Relaxed surfaces of Ga6CuRh3 (P3m1)

Miller indices refer to the conventional cell with roughly a = 4.2 Å, c = 10.2 Å. A slab's termination, or an adsorbate's site, needn't be the most stable one. Unless it was free, the lattice is the bulk crystal's, which may come from another functional.

A (01-12) slab (4 Cu, 24 Ga and 12 Rh atoms), relaxed in r2SCAN with the first 20 atoms held:
40
Lattice="4.159 0 0 0 12.5146 0 0 0 24.9679" pbc="T T F"
Ga 0 5.615 10.115
Ga 2.079 11.872 10.116
Rh 0 1.024 10.411
Rh 2.079 7.159 10.497
Ga 0 8.519 11.007
Ga 2.079 2.121 11.107
Rh 2.079 9.853 11.537
Cu 0 3.568 11.556
Ga 2.079 5.155 11.907
Ga 0 11.422 11.901
Ga 0 1.431 13.061
Ga 2.079 7.688 13.06
Rh 2.079 3.097 13.356
Rh 0 9.232 13.442
Ga 2.079 10.592 13.953
Ga 0 4.194 14.052
Cu 2.079 5.641 14.502
Rh 0 11.926 14.482
Ga 2.079 0.981 14.846
Ga 0 7.228 14.853
Ga 0 9.973 7.402
Ga 2.079 3.794 7.501
Rh 0 5.127 7.696
Rh 2.079 11.403 7.685
Ga 2.079 6.61 7.835
Ga 0 0.219 7.908
Cu 2.079 1.469 8.565
Rh 0 7.818 8.589
Ga 0 3.004 8.919
Ga 2.079 9.302 9.014
Ga 2.079 3.591 15.999
Ga 0 9.788 15.997
Rh 0 5.176 16.319
Rh 2.079 11.261 16.388
Ga 0 12.506 17.127
Ga 2.079 6.248 17.228
Rh 2.079 1.462 17.257
Cu 0 7.642 17.333
Ga 0 2.867 17.479
Ga 2.079 9.08 17.533

A (10-10) slab (3 Cu, 18 Ga and 9 Rh atoms), relaxed in r2SCAN with the first 10 atoms held:
30
Lattice="4.159 0 0 0 10.2334 0 0 0 23.9447" pbc="T T F"
Cu 0 0.983 10.772
Ga 0 3.486 10.772
Rh 0 6.133 10.772
Ga 0 8.602 10.772
Ga 2.079 2.078 11.972
Rh 2.079 4.529 11.972
Ga 2.079 7.207 11.972
Rh 2.079 9.795 11.972
Ga 0 0.058 13.173
Ga 0 5.347 13.173
Rh 2.079 6.206 7.306
Ga 2.079 8.659 7.292
Cu 2.079 1.019 7.373
Ga 2.079 3.57 7.379
Ga 0 2.068 8.257
Ga 0 7.169 8.342
Rh 0 9.774 8.321
Rh 0 4.541 8.355
Ga 2.079 5.391 9.598
Ga 2.079 10.218 9.603
Ga 2.079 3.463 14.3
Ga 2.079 8.614 14.305
Cu 2.079 0.976 14.371
Rh 2.079 6.144 14.376
Ga 0 7.224 15.43
Ga 0 2.076 15.595
Rh 0 4.537 15.589
Rh 0 9.793 15.603
Ga 2.079 4.842 16.712
Ga 2.079 9.931 16.796

A (01-11) slab (3 Cu, 18 Ga and 9 Rh atoms), relaxed in r2SCAN with the first 13 atoms held:
30
Lattice="4.159 0 0 -2.0795 10.8488 0 0 0 24.538" pbc="T T F"
Ga 2.079 8.791 10.465
Ga 2.079 1.251 10.573
Ga 0 4.883 10.567
Cu 0 2.521 11.399
Rh 2.079 6.265 11.354
Ga 2.079 3.953 12.167
Ga 0 7.436 12.215
Ga 0 0.056 12.266
Rh 2.079 1.58 13.003
Rh 2.079 8.575 13.086
Ga 0 9.987 13.862
Ga 0 2.447 13.971
Ga 2.079 6.079 13.965
Ga 2.079 3.863 7.585
Rh 0 5.056 8.105
Cu 2.079 1.331 8.157
Ga 0 2.626 8.577
Ga 2.079 6.446 8.693
Ga 0 9.733 8.927
Rh 0 0.339 9.575
Rh 0 7.415 9.715
Rh 0 7.443 14.738
Cu 2.079 3.726 14.792
Ga 2.079 1.289 15.588
Ga 0 5.156 15.557
Ga 2.079 8.463 15.749
Rh 0 9.814 16.337
Rh 0 2.822 16.413
Ga 0 0.277 16.953
Ga 2.079 3.298 17.54

A (0001) slab (2 Cu, 12 Ga and 6 Rh atoms), relaxed in r2SCAN with the first 10 atoms held:
20
Lattice="4.159 0 0 -2.0795 3.6018 0 0 0 33.4115" pbc="T T F"
Ga 0 2.401 12.287
Rh 2.079 1.201 13.33
Ga 0 0 14.148
Rh 0 2.401 14.934
Ga 2.079 1.201 16.008
Ga 0 2.401 17.403
Rh 2.079 1.201 18.596
Ga 0 0 19.093
Cu 0 2.401 20.017
Ga 2.079 1.201 21.113
Ga 0 2.401 7.305
Rh 2.079 1.201 8.352
Ga 0 0 8.761
Cu 0 2.401 9.852
Ga 2.079 1.201 10.861
Ga 0 2.401 22.559
Rh 2.079 1.201 23.545
Ga 0 0 24.377
Rh 0 2.401 25.218
Ga 2.079 1.201 26.152

A (11-20) slab (5 Cu, 30 Ga and 15 Rh atoms), relaxed in r2SCAN:
50
Lattice="7.2036 0 0 0 10.2334 0 0 0 22.6579" pbc="T T F"
Ga 3.617 0.041 7.03
Ga 1.192 2.07 7.103
Ga 3.597 5.392 7.098
Ga 6.068 8.615 7.138
Cu 5.996 0.944 7.213
Rh 5.978 6.128 7.236
Ga 1.157 7.193 7.233
Rh 1.206 9.785 7.23
Ga 6.108 3.49 7.269
Rh 1.242 4.564 7.273
Ga 7.197 0.065 9.248
Ga 4.76 2.061 9.234
Ga 2.385 3.482 9.238
Rh 4.774 4.518 9.228
Ga 4.808 7.204 9.228
Ga 2.406 8.637 9.206
Cu 2.408 0.983 9.268
Ga 7.198 5.37 9.267
Rh 2.42 6.171 9.295
Rh 4.783 9.774 9.287
Ga 3.574 0.02 11.329
Cu 5.994 0.994 11.329
Ga 1.2 2.078 11.329
Ga 5.975 3.482 11.329
Rh 1.192 4.53 11.329
Ga 3.606 5.293 11.329
Rh 5.989 6.117 11.329
Ga 1.207 7.227 11.329
Ga 5.989 8.593 11.329
Rh 1.169 9.788 11.329
Ga 7.197 0.065 13.41
Cu 2.408 0.983 13.39
Ga 4.76 2.061 13.424
Ga 2.385 3.482 13.419
Rh 4.774 4.518 13.43
Ga 7.198 5.37 13.391
Rh 2.42 6.171 13.363
Ga 4.808 7.204 13.43
Rh 4.783 9.774 13.371
Ga 2.406 8.637 13.452
Cu 5.996 0.944 15.445
Ga 6.108 3.49 15.389
Rh 1.242 4.564 15.385
Rh 5.978 6.128 15.422
Ga 1.157 7.193 15.425
Rh 1.206 9.785 15.428
Ga 6.068 8.615 15.52
Ga 3.617 0.041 15.628
Ga 1.192 2.07 15.555
Ga 3.597 5.392 15.56

A (01-13) slab (5 Cu, 30 Ga and 15 Rh atoms), relaxed in r2SCAN with the first 20 atoms held:
50
Lattice="4.159 0 0 -2.0795 14.8821 0 0 0 26.126" pbc="T T F"
Ga 2.079 3.269 10.925
Rh 0 4.858 10.994
Ga 2.079 6.292 11.225
Rh 0 7.704 11.48
Ga 2.079 9.314 11.526
Rh 0 13.709 12.123
Ga 2.079 12.017 12.164
Ga 0 0.04 12.589
Cu 2.079 1.547 12.743
Ga 0 3.173 12.773
Ga 0 5.884 13.402
Rh 2.079 7.473 13.47
Ga 0 8.907 13.702
Rh 2.079 10.319 13.957
Ga 0 11.929 14.003
Rh 0 1.442 14.6
Ga 0 14.632 14.641
Ga 2.079 2.655 15.065
Cu 0 4.162 15.22
Ga 2.079 5.788 15.25
Ga 2.079 10.005 7.299
Ga 2.079 7.137 7.501
Rh 0 8.616 7.472
Cu 0 11.306 7.811
Ga 2.079 13.018 7.772
Ga 0 0.73 8.441
Ga 0 3.724 8.534
Rh 2.079 2.275 8.64
Rh 2.079 5.138 8.994
Ga 0 6.683 9.1
Rh 2.079 11.069 9.7
Ga 0 9.488 9.755
Ga 0 12.408 9.997
Ga 2.079 0.496 10.255
Cu 2.079 13.789 10.32
Ga 2.079 8.512 15.859
Rh 0 10.056 16.023
Ga 2.079 11.567 16.113
Rh 0 12.948 16.403
Ga 2.079 14.51 16.45
Ga 0 2.445 17.081
Rh 2.079 4.063 17.096
Ga 0 8.077 17.529
Cu 2.079 6.677 17.601
Ga 0 5.28 17.782
Ga 0 11.185 18.282
Rh 2.079 12.646 18.382
Rh 0 0.598 18.733
Ga 2.079 2.048 18.668
Ga 0 14.069 18.803
